Relaxed structures from a DFT study of these cases:
- B in place of one Al atom in the top plane of the Al/Rh-terminated RhAl(110) surface
- B in place of one Al atom 2.2 Å below the Al/Rh-terminated RhAl(110) surface
- B in place of one Al atom 4.3 Å below the Al/Rh-terminated RhAl(110) surface

They can include metastable forms, forms that only their symmetry keeps from distorting, and reference structures, such as a clean host or a free molecule. Many lattices were held, and may come from another functional. Learned potentials proposed many of the starting structures, and made any amorphous part.

A slab (35 Al, 1 B and 36 Rh atoms), relaxed in rev-vdW-DF2 with the first 24 atoms held:
72
Lattice="8.9631 0 0 -2.9877 8.4505 0 0 0 24.1" pbc="T T F"
Rh 4.482 0 5.5
Al 1.992 0.704 5.5
Rh -0.498 1.408 5.5
Al 5.975 2.113 5.5
Rh 3.486 2.817 5.5
Al 0.996 3.521 5.5
Rh -1.494 4.225 5.5
Al 4.979 4.929 5.5
Rh 2.49 5.634 5.5
Al 0 6.338 5.5
Rh -2.49 7.042 5.5
Al 3.984 7.746 5.5
Al 0 0 7.613
Rh 6.473 0.704 7.613
Al 3.984 1.408 7.613
Rh 1.494 2.113 7.613
Al -0.996 2.817 7.613
Rh 5.477 3.521 7.613
Al 2.988 4.225 7.613
Rh 0.498 4.929 7.613
Al -1.992 5.634 7.613
Rh 4.482 6.338 7.613
Al 1.992 7.042 7.613
Rh -0.498 7.746 7.613
Rh 4.481 0 9.721
Al 1.992 0.704 9.716
Rh -0.496 1.408 9.723
Al 5.974 2.112 9.708
Rh 3.482 2.816 9.72
Al 0.995 3.521 9.715
Rh 7.468 4.225 9.721
Al 4.977 4.932 9.707
Rh 2.488 5.633 9.721
Al 0 6.337 9.714
Rh -2.487 7.043 9.722
Al 3.984 7.743 9.707
Rh 6.47 0.697 11.815
Al 3.978 1.406 11.838
Rh 1.495 2.116 11.834
Al -0.991 2.822 11.838
Rh 5.467 3.523 11.812
Al 2.984 4.22 11.84
Rh 0.494 4.929 11.825
Al 6.971 5.632 11.843
Rh 4.479 6.336 11.818
Al 1.987 7.044 11.841
Rh -0.494 7.745 11.83
Al 5.974 8.447 11.839
Rh 8.455 1.395 13.904
Al 6.028 2.133 13.882
Rh 7.459 4.23 13.913
Rh 2.477 5.627 13.889
Rh 6.46 7.039 13.899
Rh 4.452 0.037 13.95
Al 1.972 0.694 13.976
Rh 3.486 2.771 13.955
Al 0.983 3.516 13.988
Al 4.967 4.927 13.967
Al -0.009 6.338 13.989
Al 3.969 7.735 13.968
B 4.47 1.587 15.555
Rh 6.375 0.72 15.932
Rh 5.423 3.449 15.933
Rh 1.453 2.091 15.957
Rh 0.494 4.925 15.981
Rh 4.472 6.327 15.965
Rh -0.531 7.746 15.959
Al 2.952 4.217 16.148
Al 1.965 7.018 16.149
Al -0.991 2.803 16.177
Al -1.985 5.656 16.164
Al 5.942 8.436 16.155

A slab (35 Al, 1 B and 36 Rh atoms), relaxed in rev-vdW-DF2 with the first 24 atoms held:
72
Lattice="8.9631 0 0 -2.9877 8.4505 0 0 0 24.1" pbc="T T F"
Rh 4.482 0 5.5
Al 1.992 0.704 5.5
Rh -0.498 1.408 5.5
Al 5.975 2.113 5.5
Rh 3.486 2.817 5.5
Al 0.996 3.521 5.5
Rh -1.494 4.225 5.5
Al 4.979 4.929 5.5
Rh 2.49 5.634 5.5
Al 0 6.338 5.5
Rh -2.49 7.042 5.5
Al 3.984 7.746 5.5
Al 0 0 7.613
Rh 6.473 0.704 7.613
Al 3.984 1.408 7.613
Rh 1.494 2.113 7.613
Al -0.996 2.817 7.613
Rh 5.477 3.521 7.613
Al 2.988 4.225 7.613
Rh 0.498 4.929 7.613
Al -1.992 5.634 7.613
Rh 4.482 6.338 7.613
Al 1.992 7.042 7.613
Rh -0.498 7.746 7.613
Rh 4.488 0 9.714
Al 1.998 0.691 9.727
Rh -0.495 1.41 9.715
Al 5.975 2.112 9.715
Rh 3.485 2.817 9.719
Al 0.992 3.535 9.727
Rh 7.463 4.223 9.709
Al 4.977 4.927 9.714
Rh 2.495 5.638 9.716
Al 0.002 6.338 9.717
Rh 6.469 7.039 9.709
Al 3.984 7.747 9.714
Rh 6.478 0.702 11.812
Al 3.986 1.399 11.838
Rh 1.494 2.113 11.808
Al -0.993 2.827 11.832
Rh 5.481 3.522 11.824
Al 2.983 4.234 11.839
Rh 0.497 4.938 11.813
Al -1.976 5.639 11.814
Rh 4.488 6.344 11.817
Rh -0.49 7.74 11.812
Al -2.975 8.445 11.831
Al 1.973 7.034 11.854
Al 2 0.702 13.926
Rh 8.461 1.406 13.88
Rh 3.48 2.815 13.886
Al 0.999 3.528 13.925
Rh -1.476 4.279 13.88
Rh 2.473 5.64 13.888
Rh -2.433 7.012 13.878
Rh 1.487 8.435 13.887
Al 5.959 2.09 13.96
Al 4.951 4.938 13.965
Al 3.978 7.739 13.964
B -0.518 6.15 14.456
Rh 1.492 2.112 15.93
Rh 5.469 3.511 15.946
Rh 0.456 4.979 15.866
Rh -0.497 7.676 15.865
Rh 6.484 0.704 15.959
Rh 4.482 6.342 15.963
Al 3.983 1.39 16.111
Al 7.963 2.823 16.123
Al 2.982 4.235 16.114
Al 2.001 7.045 16.128
Al -2.983 8.444 16.126
Al 6.898 5.598 16.276

A slab (35 Al, 1 B and 36 Rh atoms), relaxed in rev-vdW-DF2 with the first 24 atoms held:
72
Lattice="8.9631 0 0 -2.9877 8.4505 0 0 0 24.1" pbc="T T F"
Rh 4.482 0 5.5
Al 1.992 0.704 5.5
Rh -0.498 1.408 5.5
Al 5.975 2.113 5.5
Rh 3.486 2.817 5.5
Al 0.996 3.521 5.5
Rh -1.494 4.225 5.5
Al 4.979 4.929 5.5
Rh 2.49 5.634 5.5
Al 0 6.338 5.5
Rh -2.49 7.042 5.5
Al 3.984 7.746 5.5
Al 0 0 7.613
Rh 6.473 0.704 7.613
Al 3.984 1.408 7.613
Rh 1.494 2.113 7.613
Al -0.996 2.817 7.613
Rh 5.477 3.521 7.613
Al 2.988 4.225 7.613
Rh 0.498 4.929 7.613
Al -1.992 5.634 7.613
Rh 4.482 6.338 7.613
Al 1.992 7.042 7.613
Rh -0.498 7.746 7.613
Rh 4.489 0.003 9.707
Al 1.997 0.693 9.723
Rh -0.493 1.412 9.716
Al 5.978 2.115 9.713
Rh 3.485 2.818 9.72
Al 0.99 3.537 9.733
Rh -1.492 4.227 9.72
Al 4.976 4.925 9.713
Rh 2.484 5.631 9.719
Al 0 6.338 9.718
Rh 6.465 7.037 9.709
Al 3.985 7.747 9.709
Rh 6.488 0.706 11.803
Al 3.99 1.402 11.829
Rh 1.493 2.119 11.807
Al -0.991 2.833 11.849
Rh 5.487 3.523 11.828
Al 2.972 4.234 11.85
Al -1.993 5.643 11.822
Rh 4.463 6.325 11.814
Al 1.983 7.05 11.821
Rh -0.496 7.745 11.803
Al -2.983 8.442 11.828
Rh 0.477 4.975 11.868
Rh -2.478 7.019 13.85
Al 2.006 0.676 13.907
Rh -0.491 1.403 13.884
Rh 3.487 2.812 13.884
Rh -1.426 4.316 13.903
Rh 2.369 5.662 13.9
Rh 1.506 8.43 13.851
Al 5.986 2.084 13.954
Al 1.012 3.471 13.953
Al 4.975 4.919 13.956
Al 4.001 7.716 13.951
B 0.114 5.992 14.221
Rh -0.419 7.521 15.718
Rh 6.507 0.665 15.946
Rh 1.527 2.026 15.933
Rh 5.491 3.475 15.932
Rh 0.516 4.874 15.938
Rh 4.484 6.292 15.941
Al 3.999 1.313 16.084
Al -0.982 2.776 16.13
Al 3.006 4.181 16.132
Al -2.935 8.368 16.087
Al 6.945 5.577 16.166
Al 2.041 7.019 16.164

A slab (35 Al, 1 B and 36 Rh atoms), relaxed in rev-vdW-DF2 with the first 24 atoms held:
72
Lattice="8.9631 0 0 -2.9877 8.4505 0 0 0 24.1" pbc="T T F"
Rh 4.482 0 5.5
Al 1.992 0.704 5.5
Rh -0.498 1.408 5.5
Al 5.975 2.113 5.5
Rh 3.486 2.817 5.5
Al 0.996 3.521 5.5
Rh -1.494 4.225 5.5
Al 4.979 4.929 5.5
Rh 2.49 5.634 5.5
Al 0 6.338 5.5
Rh -2.49 7.042 5.5
Al 3.984 7.746 5.5
Al 0 0 7.613
Rh 6.473 0.704 7.613
Al 3.984 1.408 7.613
Rh 1.494 2.113 7.613
Al -0.996 2.817 7.613
Rh 5.477 3.521 7.613
Al 2.988 4.225 7.613
Rh 0.498 4.929 7.613
Al -1.992 5.634 7.613
Rh 4.482 6.338 7.613
Al 1.992 7.042 7.613
Rh -0.498 7.746 7.613
Rh 4.481 0 9.706
Al 1.997 0.714 9.708
Rh -0.493 1.409 9.722
Al 5.967 2.12 9.708
Rh 3.479 2.836 9.731
Al 1.006 3.524 9.688
Rh -1.486 4.231 9.716
Al 4.966 4.925 9.716
Rh 2.496 5.615 9.73
Al 0.013 6.334 9.707
Rh -2.484 7.042 9.708
Al 3.982 7.735 9.708
Rh 6.469 0.702 11.798
Al 3.991 1.409 11.8
Rh 1.525 2.177 11.8
Al 7.939 2.824 11.823
Rh 5.453 3.532 11.795
Rh 0.566 4.899 11.801
Al 6.965 5.629 11.822
Rh 4.469 6.313 11.793
Al 1.999 7.047 11.8
Rh -0.503 7.744 11.801
Al 5.96 8.428 11.822
B 2.598 4.083 12.203
Rh 3.453 2.873 13.777
Rh 2.502 5.567 13.777
Al 1.992 0.709 13.946
Rh 8.461 1.401 13.864
Al 5.963 2.116 13.927
Rh -1.495 4.23 13.875
Al 4.991 4.935 13.924
Al 0.007 6.335 13.948
Rh -2.487 7.041 13.879
Al 3.976 7.731 13.927
Rh 1.488 8.448 13.864
Al 0.944 3.499 13.993
Rh 6.465 0.7 15.919
Rh 1.493 2.102 15.942
Rh 5.452 3.512 15.911
Rh 0.495 4.935 15.943
Rh 4.455 6.326 15.913
Rh -0.502 7.744 15.936
Al 3.979 1.405 16.127
Al 7.951 2.812 16.137
Al 2.978 4.218 16.125
Al 6.959 5.63 16.131
Al 1.985 7.042 16.126
Al 5.963 8.441 16.127
